Relaxed structures from a DFT study of an adlayer of CH3C on Co(0001)

They can include metastable forms and reference structures, such as a clean host or a free molecule. Learned potentials proposed many of the starting structures, and made any amorphous part.

A slab (C2Co64H3, net moment 102.3 μB), relaxed in rev-vdW-DF2 with the first 32 atoms held:
69
Lattice="9.913 0 0 -4.9565 8.5849 0 0 0 22.5" pbc="T T F"
Co 0 1.431 6
Co 2.478 1.431 6
Co 4.957 1.431 6
Co 7.435 1.431 6
Co -1.239 3.577 6
Co 1.239 3.577 6
Co 3.717 3.577 6
Co 6.196 3.577 6
Co -2.478 5.723 6
Co 0 5.723 6
Co 2.478 5.723 6
Co 4.957 5.723 6
Co -3.717 7.87 6
Co -1.239 7.87 6
Co 1.239 7.87 6
Co 3.717 7.87 6
Co 1.239 0.715 8.001
Co 3.717 0.715 8.001
Co 6.196 0.715 8.001
Co 8.674 0.715 8.001
Co 0 2.862 8.001
Co 2.478 2.862 8.001
Co 4.957 2.862 8.001
Co 7.435 2.862 8.001
Co -1.239 5.008 8.001
Co 1.239 5.008 8.001
Co 3.717 5.008 8.001
Co 6.196 5.008 8.001
Co -2.478 7.154 8.001
Co 0 7.154 8.001
Co 2.478 7.154 8.001
Co 4.957 7.154 8.001
Co 0.009 1.428 10.037
Co 2.492 1.426 10.036
Co 4.957 1.425 10.037
Co 7.44 1.428 10.037
Co -1.233 3.573 10.039
Co 1.247 3.58 10.037
Co 3.723 3.574 10.04
Co 6.2 3.58 10.037
Co -2.469 5.722 10.043
Co 0.004 5.721 10.044
Co 2.479 5.715 10.037
Co 4.968 5.714 10.036
Co -3.712 7.867 10.039
Co -1.233 7.863 10.043
Co 1.246 7.866 10.039
Co 3.724 7.864 10.037
Co 1.248 0.72 11.976
Co 3.722 0.693 11.98
Co 6.196 0.721 11.977
Co 8.678 0.713 11.976
Co 2.459 2.842 12.032
Co 4.981 2.848 12.031
Co 0.013 2.86 11.977
Co 7.43 2.859 11.977
Co -1.234 4.998 11.985
Co 1.227 5.015 11.982
Co 3.725 5.034 12.033
Co 6.217 5.015 11.98
Co 2.487 7.144 11.978
Co 4.957 7.144 11.976
Co -2.48 7.155 11.984
Co 0.011 7.155 11.985
C 3.718 3.577 13.21
C 3.712 3.58 14.702
H 3.717 2.55 15.096
H 2.815 4.091 15.089
H 4.599 4.103 15.096

A slab (C2Co64H3, net moment 102.6 μB), relaxed in rev-vdW-DF2 with the first 32 atoms held:
69
Lattice="9.913 0 0 -4.9565 8.5849 0 0 0 22.5" pbc="T T F"
Co 0 1.431 6
Co 2.478 1.431 6
Co 4.957 1.431 6
Co 7.435 1.431 6
Co -1.239 3.577 6
Co 1.239 3.577 6
Co 3.717 3.577 6
Co 6.196 3.577 6
Co -2.478 5.723 6
Co 0 5.723 6
Co 2.478 5.723 6
Co 4.957 5.723 6
Co -3.717 7.87 6
Co -1.239 7.87 6
Co 1.239 7.87 6
Co 3.717 7.87 6
Co 1.239 0.715 8.001
Co 3.717 0.715 8.001
Co 6.196 0.715 8.001
Co 8.674 0.715 8.001
Co 0 2.862 8.001
Co 2.478 2.862 8.001
Co 4.957 2.862 8.001
Co 7.435 2.862 8.001
Co -1.239 5.008 8.001
Co 1.239 5.008 8.001
Co 3.717 5.008 8.001
Co 6.196 5.008 8.001
Co -2.478 7.154 8.001
Co 0 7.154 8.001
Co 2.478 7.154 8.001
Co 4.957 7.154 8.001
Co 0.007 1.428 10.032
Co 2.484 1.427 10.043
Co 4.962 1.427 10.045
Co 7.44 1.429 10.031
Co -1.233 3.573 10.039
Co 1.245 3.572 10.032
Co 3.724 3.569 10.021
Co 6.202 3.572 10.032
Co -2.47 5.72 10.032
Co 0.004 5.72 10.031
Co -3.707 7.868 10.021
Co -1.233 7.867 10.045
Co 1.241 7.868 10.022
Co 2.485 5.721 10.052
Co 4.961 5.721 10.053
Co 3.722 7.865 10.052
Co 1.235 0.703 11.974
Co 3.722 0.713 11.987
Co 6.208 0.703 11.976
Co 8.678 0.728 11.977
Co 0.006 2.858 11.975
Co 2.487 2.872 11.974
Co 4.956 2.872 11.976
Co 7.436 2.858 11.974
Co -1.236 5.008 11.974
Co 1.23 4.998 11.976
Co 6.211 4.999 11.977
Co -2.487 7.149 11.976
Co 0.017 7.149 11.976
Co 3.718 5.009 12.056
Co 2.489 7.147 12.059
Co 4.956 7.152 12.057
C 3.726 6.433 13.281
C 3.735 6.426 14.77
H 2.827 5.941 15.165
H 4.611 5.879 15.155
H 3.772 7.455 15.166

A slab (C6Co64H9, net moment 99.5 μB), relaxed in rev-vdW-DF2 with the first 32 atoms held:
79
Lattice="9.913 0 0 -4.9565 8.5849 0 0 0 22.5" pbc="T T F"
Co 0 1.431 6
Co 2.478 1.431 6
Co 4.957 1.431 6
Co 7.435 1.431 6
Co -1.239 3.577 6
Co 1.239 3.577 6
Co 3.717 3.577 6
Co 6.196 3.577 6
Co -2.478 5.723 6
Co 0 5.723 6
Co 2.478 5.723 6
Co 4.957 5.723 6
Co -3.717 7.87 6
Co -1.239 7.87 6
Co 1.239 7.87 6
Co 3.717 7.87 6
Co 1.239 0.715 8.001
Co 3.717 0.715 8.001
Co 6.196 0.715 8.001
Co 8.674 0.715 8.001
Co 0 2.862 8.001
Co 2.478 2.862 8.001
Co 4.957 2.862 8.001
Co 7.435 2.862 8.001
Co -1.239 5.008 8.001
Co 1.239 5.008 8.001
Co 3.717 5.008 8.001
Co 6.196 5.008 8.001
Co -2.478 7.154 8.001
Co 0 7.154 8.001
Co 2.478 7.154 8.001
Co 4.957 7.154 8.001
Co 0.003 1.432 10.024
Co 2.482 1.43 10.031
Co 4.962 1.435 10.03
Co 7.441 1.432 10.017
Co -1.24 3.569 10.048
Co 1.251 3.581 10.028
Co 3.727 3.576 10.029
Co -2.483 5.721 10.048
Co 0.006 5.724 10.009
Co 2.485 5.727 10.037
Co 4.962 5.723 10.018
Co -3.711 7.865 10.024
Co -1.229 7.872 10.028
Co 1.248 7.87 10.035
Co 3.712 7.863 10.039
Co 6.2 3.578 10.05
Co 1.236 0.709 11.963
Co 3.725 0.717 11.969
Co 6.181 0.704 12.019
Co 8.706 0.704 12.021
Co 4.921 2.839 11.967
Co 0.043 2.864 11.964
Co 2.486 2.862 11.969
Co -1.238 5.003 12.023
Co 1.24 5.014 11.966
Co 3.703 4.992 12.019
Co 0.007 7.148 11.963
Co 2.465 7.145 11.968
Co -2.453 7.184 11.966
Co 4.964 7.187 12.021
Co 7.441 2.888 12.146
Co 6.221 4.997 12.147
C 7.443 1.386 13.238
C 4.92 5.752 13.238
C -2.421 4.328 13.335
C 7.423 1.155 14.713
C 4.704 5.853 14.713
C -2.188 4.461 14.799
H 7.355 0.08 14.945
H 3.734 6.323 14.942
H -1.241 3.982 15.097
H -2.133 5.522 15.095
H 8.34 1.546 15.186
H 6.555 1.653 15.181
H 4.71 4.854 15.183
H 5.496 6.459 15.185
H 6.911 3.991 15.377

A slab (C6Co64H9, net moment 99.2 μB), relaxed in rev-vdW-DF2 with the first 32 atoms held:
79
Lattice="9.913 0 0 -4.9565 8.5849 0 0 0 22.5" pbc="T T F"
Co 0 1.431 6
Co 2.478 1.431 6
Co 4.957 1.431 6
Co 7.435 1.431 6
Co -1.239 3.577 6
Co 1.239 3.577 6
Co 3.717 3.577 6
Co 6.196 3.577 6
Co -2.478 5.723 6
Co 0 5.723 6
Co 2.478 5.723 6
Co 4.957 5.723 6
Co -3.717 7.87 6
Co -1.239 7.87 6
Co 1.239 7.87 6
Co 3.717 7.87 6
Co 1.239 0.715 8.001
Co 3.717 0.715 8.001
Co 6.196 0.715 8.001
Co 8.674 0.715 8.001
Co 0 2.862 8.001
Co 2.478 2.862 8.001
Co 4.957 2.862 8.001
Co 7.435 2.862 8.001
Co -1.239 5.008 8.001
Co 1.239 5.008 8.001
Co 3.717 5.008 8.001
Co 6.196 5.008 8.001
Co -2.478 7.154 8.001
Co 0 7.154 8.001
Co 2.478 7.154 8.001
Co 4.957 7.154 8.001
Co 0.003 1.435 10.028
Co 2.485 1.425 10.034
Co 4.956 1.424 10.035
Co 7.438 1.437 10.028
Co -1.236 3.575 10.037
Co 1.245 3.582 10.027
Co 3.721 3.574 10.013
Co 6.195 3.581 10.026
Co -2.465 5.726 10.032
Co -0.006 5.726 10.034
Co 2.484 5.719 10.047
Co 4.956 5.718 10.046
Co -3.712 7.879 10.006
Co -1.237 7.868 10.04
Co 1.24 7.88 10.006
Co 3.72 7.867 10.041
Co 1.22 0.722 11.956
Co 3.723 0.725 12.034
Co 6.218 0.724 11.959
Co 8.675 0.722 11.967
Co 2.46 2.845 12.021
Co 4.975 2.85 12.02
Co 0.014 2.861 11.971
Co 7.424 2.861 11.97
Co -1.237 4.982 11.977
Co 1.203 5.015 11.966
Co 6.236 5.015 11.963
Co -2.513 7.143 12.025
Co 0.039 7.146 12.023
Co 2.471 7.139 12.04
Co 4.969 7.139 12.04
Co 3.718 5.032 12.143
C 3.716 3.538 13.241
C -1.237 7.835 13.2
C 3.72 6.493 13.293
C 3.709 3.343 14.721
C -1.24 7.835 14.696
C 3.728 6.699 14.77
H 3.683 2.273 14.983
H 3.749 7.773 15.017
H -1.172 6.805 15.084
H -2.168 8.285 15.089
H -0.382 8.404 15.092
H 2.826 3.824 15.176
H 4.613 3.782 15.178
H 4.614 6.227 15.23
H 2.827 6.261 15.234

A slab (C6Co64H9, net moment 99.6 μB), relaxed in rev-vdW-DF2 with the first 32 atoms held:
79
Lattice="9.913 0 0 -4.9565 8.5849 0 0 0 22.5" pbc="T T F"
Co 0 1.431 6
Co 2.478 1.431 6
Co 4.957 1.431 6
Co 7.435 1.431 6
Co -1.239 3.577 6
Co 1.239 3.577 6
Co 3.717 3.577 6
Co 6.196 3.577 6
Co -2.478 5.723 6
Co 0 5.723 6
Co 2.478 5.723 6
Co 4.957 5.723 6
Co -3.717 7.87 6
Co -1.239 7.87 6
Co 1.239 7.87 6
Co 3.717 7.87 6
Co 1.239 0.715 8.001
Co 3.717 0.715 8.001
Co 6.196 0.715 8.001
Co 8.674 0.715 8.001
Co 0 2.862 8.001
Co 2.478 2.862 8.001
Co 4.957 2.862 8.001
Co 7.435 2.862 8.001
Co -1.239 5.008 8.001
Co 1.239 5.008 8.001
Co 3.717 5.008 8.001
Co 6.196 5.008 8.001
Co -2.478 7.154 8.001
Co 0 7.154 8.001
Co 2.478 7.154 8.001
Co 4.957 7.154 8.001
Co 0.006 1.422 10.037
Co 2.487 1.431 10.012
Co 4.963 1.427 10.034
Co 7.445 1.433 9.997
Co -1.24 3.582 10.037
Co 1.253 3.58 10.011
Co 3.73 3.575 10.025
Co -2.482 5.719 10.043
Co 0.009 5.723 10.012
Co 2.486 5.731 10.027
Co 4.963 5.724 9.999
Co -3.718 7.863 10.043
Co -1.229 7.871 10.023
Co 1.242 7.873 10.034
Co 6.196 3.585 10.06
Co 3.727 7.86 10.06
Co 0.015 2.867 11.948
Co 1.241 0.706 12.04
Co 3.709 0.716 11.965
Co 6.223 0.729 11.966
Co 8.678 0.707 12.04
Co 4.941 2.827 11.976
Co 2.474 2.857 11.952
Co 7.436 2.862 12.04
Co -1.244 5.014 12.039
Co 1.237 4.999 11.954
Co 3.702 4.995 12.005
Co 0 7.141 11.964
Co -2.433 7.177 11.963
Co 2.442 7.154 11.976
Co 6.216 4.997 12.154
Co 4.962 7.169 12.153
C -0.002 0.046 13.299
C -2.431 4.261 13.299
C 4.903 5.686 13.286
C 4.647 5.537 14.748
C 0.028 0.264 14.773
C -2.22 4.173 14.772
H 0.091 1.339 15.01
H -1.249 3.705 15.004
H 4.593 4.473 15.032
H 3.694 6.011 15.035
H -2.228 5.176 15.233
H -4.054 8.353 15.229
H 6.903 3.569 15.25
H 5.451 6.005 15.343
H 4.074 8.45 15.251

A slab (C6Co64H9, net moment 99.1 μB), relaxed in rev-vdW-DF2 with the first 32 atoms held:
79
Lattice="9.913 0 0 -4.9565 8.5849 0 0 0 22.5" pbc="T T F"
Co 0 1.431 6
Co 2.478 1.431 6
Co 4.957 1.431 6
Co 7.435 1.431 6
Co -1.239 3.577 6
Co 1.239 3.577 6
Co 3.717 3.577 6
Co 6.196 3.577 6
Co -2.478 5.723 6
Co 0 5.723 6
Co 2.478 5.723 6
Co 4.957 5.723 6
Co -3.717 7.87 6
Co -1.239 7.87 6
Co 1.239 7.87 6
Co 3.717 7.87 6
Co 1.239 0.715 8.001
Co 3.717 0.715 8.001
Co 6.196 0.715 8.001
Co 8.674 0.715 8.001
Co 0 2.862 8.001
Co 2.478 2.862 8.001
Co 4.957 2.862 8.001
Co 7.435 2.862 8.001
Co -1.239 5.008 8.001
Co 1.239 5.008 8.001
Co 3.717 5.008 8.001
Co 6.196 5.008 8.001
Co -2.478 7.154 8.001
Co 0 7.154 8.001
Co 2.478 7.154 8.001
Co 4.957 7.154 8.001
Co 0.007 1.433 10.026
Co 2.487 1.436 10.033
Co 4.952 1.427 10.035
Co 7.438 1.438 10.026
Co -1.242 3.572 10.029
Co 1.25 3.578 10.018
Co 3.722 3.575 10.018
Co 6.194 3.582 10.028
Co -2.473 5.727 10.031
Co -0.002 5.725 10.029
Co 2.483 5.72 10.043
Co -3.723 7.868 10.018
Co -1.24 7.866 10.038
Co 1.242 7.872 10.009
Co 3.73 7.869 10.049
Co 4.953 5.715 10.055
Co 1.264 0.7 12.011
Co 3.714 0.693 11.97
Co 6.213 0.713 11.958
Co 8.65 0.724 12.036
Co 4.983 2.848 12.02
Co 0.012 2.903 12.01
Co 2.473 2.858 12.021
Co 7.416 2.868 11.965
Co -1.235 5 11.969
Co 1.202 5.007 11.96
Co 6.239 5.013 11.973
Co -2.497 7.165 11.971
Co 0.017 7.161 11.967
Co 2.486 7.154 12.031
Co 3.716 5.02 12.144
Co 4.96 7.113 12.055
C 0.027 1.463 13.188
C 3.735 3.529 13.245
C 3.685 6.465 13.3
C 0.038 1.502 14.682
C 3.729 3.301 14.721
C 3.651 6.641 14.779
H 3.751 2.224 14.955
H 0.586 2.389 15.043
H 0.53 0.606 15.098
H 8.925 1.557 15.085
H 3.491 7.695 15.051
H 2.824 3.733 15.185
H 4.609 3.77 15.194
H 2.826 6.056 15.22
H 4.595 6.304 15.243

A slab (C8Co64H12, net moment 97.9 μB), relaxed in rev-vdW-DF2 with the first 32 atoms held:
84
Lattice="9.913 0 0 -4.9565 8.5849 0 0 0 22.5" pbc="T T F"
Co 0 1.431 6
Co 2.478 1.431 6
Co 4.957 1.431 6
Co 7.435 1.431 6
Co -1.239 3.577 6
Co 1.239 3.577 6
Co 3.717 3.577 6
Co 6.196 3.577 6
Co -2.478 5.723 6
Co 0 5.723 6
Co 2.478 5.723 6
Co 4.957 5.723 6
Co -3.717 7.87 6
Co -1.239 7.87 6
Co 1.239 7.87 6
Co 3.717 7.87 6
Co 1.239 0.715 8.001
Co 3.717 0.715 8.001
Co 6.196 0.715 8.001
Co 8.674 0.715 8.001
Co 0 2.862 8.001
Co 2.478 2.862 8.001
Co 4.957 2.862 8.001
Co 7.435 2.862 8.001
Co -1.239 5.008 8.001
Co 1.239 5.008 8.001
Co 3.717 5.008 8.001
Co 6.196 5.008 8.001
Co -2.478 7.154 8.001
Co 0 7.154 8.001
Co 2.478 7.154 8.001
Co 4.957 7.154 8.001
Co -0.004 1.425 10.036
Co 2.486 1.432 10.003
Co 4.965 1.438 10.025
Co 7.446 1.435 10.002
Co -1.242 3.572 10.036
Co 1.254 3.582 10.013
Co 3.729 3.579 10.025
Co -2.482 5.717 10.036
Co 0.008 5.724 10.003
Co 2.487 5.731 10.025
Co 4.967 5.728 10.002
Co -3.72 7.864 10.036
Co -1.225 7.875 10.013
Co 1.251 7.871 10.024
Co 6.203 3.579 10.064
Co 3.724 7.872 10.064
Co 0.044 2.885 11.949
Co -2.434 7.177 11.949
Co 1.241 0.712 12.016
Co 3.715 0.716 11.952
Co 6.179 0.703 12
Co 4.918 2.838 11.964
Co 2.48 2.854 11.951
Co -1.237 5.005 12.017
Co 1.237 5.008 11.952
Co 3.7 4.996 12
Co 0.002 7.146 11.951
Co 2.44 7.131 11.964
Co 8.696 0.706 12.149
Co 7.44 2.881 12.146
Co 6.217 4.999 12.148
Co 4.962 7.175 12.147
C 0.061 0.034 13.327
C 7.38 1.397 13.278
C -2.419 4.326 13.327
C 4.901 5.691 13.278
C 7.1 1.237 14.736
C 4.619 5.534 14.736
C 0.326 0.186 14.786
C -2.156 4.476 14.786
H 7.031 0.17 15.008
H 6.143 1.713 15.01
H 4.55 4.468 15.012
H 3.661 6.011 15.006
H 0.392 1.252 15.062
H -1.201 4.001 15.066
H -2.09 5.542 15.064
H -3.674 8.296 15.064
H 7.894 1.693 15.351
H 6.958 4.017 15.393
H 5.413 5.992 15.351
H 4.486 8.312 15.394

A slab (C8Co64H12, net moment 97.6 μB), relaxed in rev-vdW-DF2 with the first 32 atoms held:
84
Lattice="9.913 0 0 -4.9565 8.5849 0 0 0 22.5" pbc="T T F"
Co 0 1.431 6
Co 2.478 1.431 6
Co 4.957 1.431 6
Co 7.435 1.431 6
Co -1.239 3.577 6
Co 1.239 3.577 6
Co 3.717 3.577 6
Co 6.196 3.577 6
Co -2.478 5.723 6
Co 0 5.723 6
Co 2.478 5.723 6
Co 4.957 5.723 6
Co -3.717 7.87 6
Co -1.239 7.87 6
Co 1.239 7.87 6
Co 3.717 7.87 6
Co 1.239 0.715 8.001
Co 3.717 0.715 8.001
Co 6.196 0.715 8.001
Co 8.674 0.715 8.001
Co 0 2.862 8.001
Co 2.478 2.862 8.001
Co 4.957 2.862 8.001
Co 7.435 2.862 8.001
Co -1.239 5.008 8.001
Co 1.239 5.008 8.001
Co 3.717 5.008 8.001
Co 6.196 5.008 8.001
Co -2.478 7.154 8.001
Co 0 7.154 8.001
Co 2.478 7.154 8.001
Co 4.957 7.154 8.001
Co 0.001 1.427 10.023
Co 2.488 1.425 10.029
Co 4.95 1.426 10.032
Co 7.438 1.427 10.024
Co -1.236 3.576 10.025
Co 1.243 3.579 10.023
Co 3.72 3.582 10.01
Co 6.196 3.577 10.024
Co -2.478 5.722 10.023
Co 0.005 5.723 10.024
Co -3.72 7.865 10.01
Co -1.237 7.878 10.032
Co 1.246 7.866 10.011
Co 2.483 5.725 10.052
Co 4.956 5.724 10.05
Co 3.719 7.865 10.052
Co 3.72 0.714 11.948
Co 1.243 0.745 12.007
Co 6.199 0.75 12.007
Co 8.676 0.761 11.962
Co 2.452 2.843 12.005
Co 4.986 2.844 12.008
Co 0.008 2.857 11.963
Co 7.436 2.859 11.963
Co -1.235 5.009 11.963
Co 1.201 4.984 11.962
Co 6.239 4.983 11.96
Co -2.445 7.136 12.005
Co -0.026 7.136 12.009
Co 3.722 5.028 12.142
Co 2.499 7.143 12.142
Co 4.943 7.141 12.142
C 3.717 3.509 13.224
C -3.653 7.898 13.224
C 1.182 7.907 13.225
C 3.716 6.441 13.377
C 3.706 3.225 14.693
C -3.4 8.034 14.692
C 0.936 8.057 14.693
H 4.969 0.044 14.88
H 3.677 2.139 14.881
C 3.72 6.441 14.862
H -2.443 8.55 14.878
H 0.761 0.034 15.184
H 6.721 0.012 15.184
H 4.609 3.624 15.184
H 2.821 3.669 15.179
H -3.344 7.046 15.18
H 0.824 7.075 15.183
H 2.822 5.942 15.262
H 4.601 5.913 15.26
H 3.737 7.468 15.26

A slab (C8Co64H12, net moment 97.5 μB), relaxed in rev-vdW-DF2 with the first 32 atoms held:
84
Lattice="9.913 0 0 -4.9565 8.5849 0 0 0 22.5" pbc="T T F"
Co 0 1.431 6
Co 2.478 1.431 6
Co 4.957 1.431 6
Co 7.435 1.431 6
Co -1.239 3.577 6
Co 1.239 3.577 6
Co 3.717 3.577 6
Co 6.196 3.577 6
Co -2.478 5.723 6
Co 0 5.723 6
Co 2.478 5.723 6
Co 4.957 5.723 6
Co -3.717 7.87 6
Co -1.239 7.87 6
Co 1.239 7.87 6
Co 3.717 7.87 6
Co 1.239 0.715 8.001
Co 3.717 0.715 8.001
Co 6.196 0.715 8.001
Co 8.674 0.715 8.001
Co 0 2.862 8.001
Co 2.478 2.862 8.001
Co 4.957 2.862 8.001
Co 7.435 2.862 8.001
Co -1.239 5.008 8.001
Co 1.239 5.008 8.001
Co 3.717 5.008 8.001
Co 6.196 5.008 8.001
Co -2.478 7.154 8.001
Co 0 7.154 8.001
Co 2.478 7.154 8.001
Co 4.957 7.154 8.001
Co 0.008 1.432 10.03
Co 2.484 1.436 10.033
Co 4.952 1.422 10.035
Co 7.445 1.429 10.022
Co -1.243 3.572 10.022
Co 1.251 3.577 10.019
Co 3.723 3.578 10.016
Co 6.194 3.578 10.024
Co -2.469 5.728 10.023
Co 0.006 5.723 10.022
Co 2.483 5.728 10.043
Co -3.722 7.866 10.007
Co -1.235 7.872 10.032
Co 1.247 7.869 10.01
Co 4.952 5.712 10.051
Co 3.721 7.87 10.05
Co 1.201 4.986 11.95
Co 1.268 0.696 12.011
Co 3.698 0.702 11.957
Co 6.214 0.749 12.013
Co 8.673 0.74 12.041
Co 4.988 2.842 12.016
Co 0.01 2.907 12.005
Co 2.475 2.856 12.017
Co 7.416 2.865 11.957
Co -1.23 5.006 11.961
Co 6.243 5.014 11.964
Co -0.018 7.139 12.013
Co 4.959 7.117 12.031
Co -2.487 7.166 11.958
Co 3.716 5.021 12.142
Co 2.505 7.151 12.14
C 0.055 1.478 13.19
C 3.741 3.522 13.238
C 1.198 7.903 13.23
C 3.751 6.453 13.332
C 0.057 1.537 14.685
C 3.715 3.273 14.712
C 0.971 7.998 14.704
C 3.954 6.553 14.803
H 3.653 2.193 14.927
H 0.005 8.48 14.926
H 0.48 2.495 15.033
H 0.663 0.721 15.114
H 8.944 1.463 15.087
H 4.911 6.096 15.105
H 3.96 7.603 15.134
H 6.722 0.006 15.192
H 4.627 3.662 15.195
H 2.844 3.761 15.184
H 0.96 6.996 15.167
H 3.145 6.039 15.35

A slab (C8Co64H12, net moment 97.7 μB), relaxed in rev-vdW-DF2 with the first 32 atoms held:
84
Lattice="9.913 0 0 -4.9565 8.5849 0 0 0 22.5" pbc="T T F"
Co 0 1.431 6
Co 2.478 1.431 6
Co 4.957 1.431 6
Co 7.435 1.431 6
Co -1.239 3.577 6
Co 1.239 3.577 6
Co 3.717 3.577 6
Co 6.196 3.577 6
Co -2.478 5.723 6
Co 0 5.723 6
Co 2.478 5.723 6
Co 4.957 5.723 6
Co -3.717 7.87 6
Co -1.239 7.87 6
Co 1.239 7.87 6
Co 3.717 7.87 6
Co 1.239 0.715 8.001
Co 3.717 0.715 8.001
Co 6.196 0.715 8.001
Co 8.674 0.715 8.001
Co 0 2.862 8.001
Co 2.478 2.862 8.001
Co 4.957 2.862 8.001
Co 7.435 2.862 8.001
Co -1.239 5.008 8.001
Co 1.239 5.008 8.001
Co 3.717 5.008 8.001
Co 6.196 5.008 8.001
Co -2.478 7.154 8.001
Co 0 7.154 8.001
Co 2.478 7.154 8.001
Co 4.957 7.154 8.001
Co 0.004 1.44 10.021
Co 2.481 1.432 10.023
Co 4.961 1.442 10.025
Co 7.44 1.434 10.009
Co -1.244 3.573 10.049
Co 1.244 3.577 10.024
Co 3.731 3.573 10.024
Co -2.484 5.719 10.047
Co 0.005 5.725 10.004
Co 2.485 5.727 10.035
Co 4.962 5.724 10.009
Co -3.706 7.866 10.02
Co -1.237 7.872 10.024
Co 1.246 7.873 10.034
Co 3.712 7.865 10.039
Co 6.202 3.58 10.051
Co 1.208 0.694 12.016
Co 3.749 0.7 12.015
Co 6.17 0.705 12.016
Co 8.712 0.702 12.017
Co 0.021 2.877 11.956
Co 2.484 2.896 12.015
Co 4.939 2.851 11.955
Co -1.236 5.006 12.03
Co 1.24 5.006 11.959
Co 3.696 4.987 12.013
Co 2.461 7.145 11.963
Co -2.455 7.161 11.957
Co -0.001 7.154 11.958
Co 4.964 7.193 12.015
Co 7.438 2.885 12.147
Co 6.218 4.997 12.146
C 2.473 1.429 13.184
C 7.442 1.373 13.232
C 4.908 5.758 13.23
C -2.423 4.326 13.334
C 7.427 1.143 14.71
C 2.476 1.429 14.68
C 4.698 5.861 14.707
C -2.198 4.456 14.801
H 7.366 0.067 14.941
H 3.734 6.342 14.938
H 2.471 0.398 15.073
H 3.373 1.939 15.073
H 1.588 1.952 15.075
H -1.252 3.975 15.101
H -2.142 5.516 15.099
H 8.342 1.54 15.182
H 6.558 1.637 15.179
H 4.695 4.862 15.176
H 5.497 6.459 15.179
H 6.899 3.985 15.376

A slab (C10Co64H15, net moment 96 μB), relaxed in rev-vdW-DF2 with the first 32 atoms held:
89
Lattice="9.913 0 0 -4.9565 8.5849 0 0 0 22.5" pbc="T T F"
Co 0 1.431 6
Co 2.478 1.431 6
Co 4.957 1.431 6
Co 7.435 1.431 6
Co -1.239 3.577 6
Co 1.239 3.577 6
Co 3.717 3.577 6
Co 6.196 3.577 6
Co -2.478 5.723 6
Co 0 5.723 6
Co 2.478 5.723 6
Co 4.957 5.723 6
Co -3.717 7.87 6
Co -1.239 7.87 6
Co 1.239 7.87 6
Co 3.717 7.87 6
Co 1.239 0.715 8.001
Co 3.717 0.715 8.001
Co 6.196 0.715 8.001
Co 8.674 0.715 8.001
Co 0 2.862 8.001
Co 2.478 2.862 8.001
Co 4.957 2.862 8.001
Co 7.435 2.862 8.001
Co -1.239 5.008 8.001
Co 1.239 5.008 8.001
Co 3.717 5.008 8.001
Co 6.196 5.008 8.001
Co -2.478 7.154 8.001
Co 0 7.154 8.001
Co 2.478 7.154 8.001
Co 4.957 7.154 8.001
Co 0.003 1.422 10.041
Co 2.477 1.427 10.002
Co 4.96 1.442 10.018
Co 7.447 1.432 9.997
Co -1.246 3.57 10.036
Co 1.243 3.574 10.005
Co 3.73 3.573 10.018
Co -2.486 5.716 10.035
Co 0.004 5.722 9.995
Co 2.484 5.729 10.018
Co 4.966 5.73 9.998
Co -3.72 7.872 10.041
Co -1.237 7.87 10.005
Co 1.247 7.869 10.019
Co 6.204 3.581 10.059
Co 3.725 7.872 10.069
Co 4.938 2.848 11.943
Co 0.02 2.9 11.941
Co 1.238 5.002 11.944
Co -2.433 7.147 11.941
Co -0.004 7.148 11.944
Co 3.749 0.693 11.988
Co 6.167 0.699 11.984
Co 2.477 2.893 11.99
Co -1.234 5.006 12.018
Co 3.692 4.991 11.985
Co 2.438 7.129 11.959
Co 1.234 0.708 12.135
Co 7.435 2.88 12.142
Co 6.217 4.992 12.144
Co 8.692 0.706 12.15
Co 4.963 7.17 12.151
C 2.559 1.471 13.212
C 7.35 1.395 13.268
C -2.414 4.324 13.323
C 4.89 5.665 13.269
C 0.012 0.008 13.375
C 7.018 1.26 14.72
C 2.826 1.621 14.676
C 4.611 5.447 14.721
H 3.765 2.173 14.845
C -2.149 4.473 14.784
C 0.055 0.032 14.86
H 6.896 0.201 15.004
H 6.07 1.775 14.953
H 4.591 4.369 14.956
H 3.631 5.865 15.008
H -1.195 3.991 15.06
H -2.076 5.538 15.062
H 2.926 0.639 15.17
H 0.066 1.068 15.238
H 2.019 2.181 15.179
H -3.995 8.115 15.239
H 4.14 8.11 15.3
H 7.802 1.698 15.36
H 6.965 4.017 15.392
H 5.382 5.913 15.358
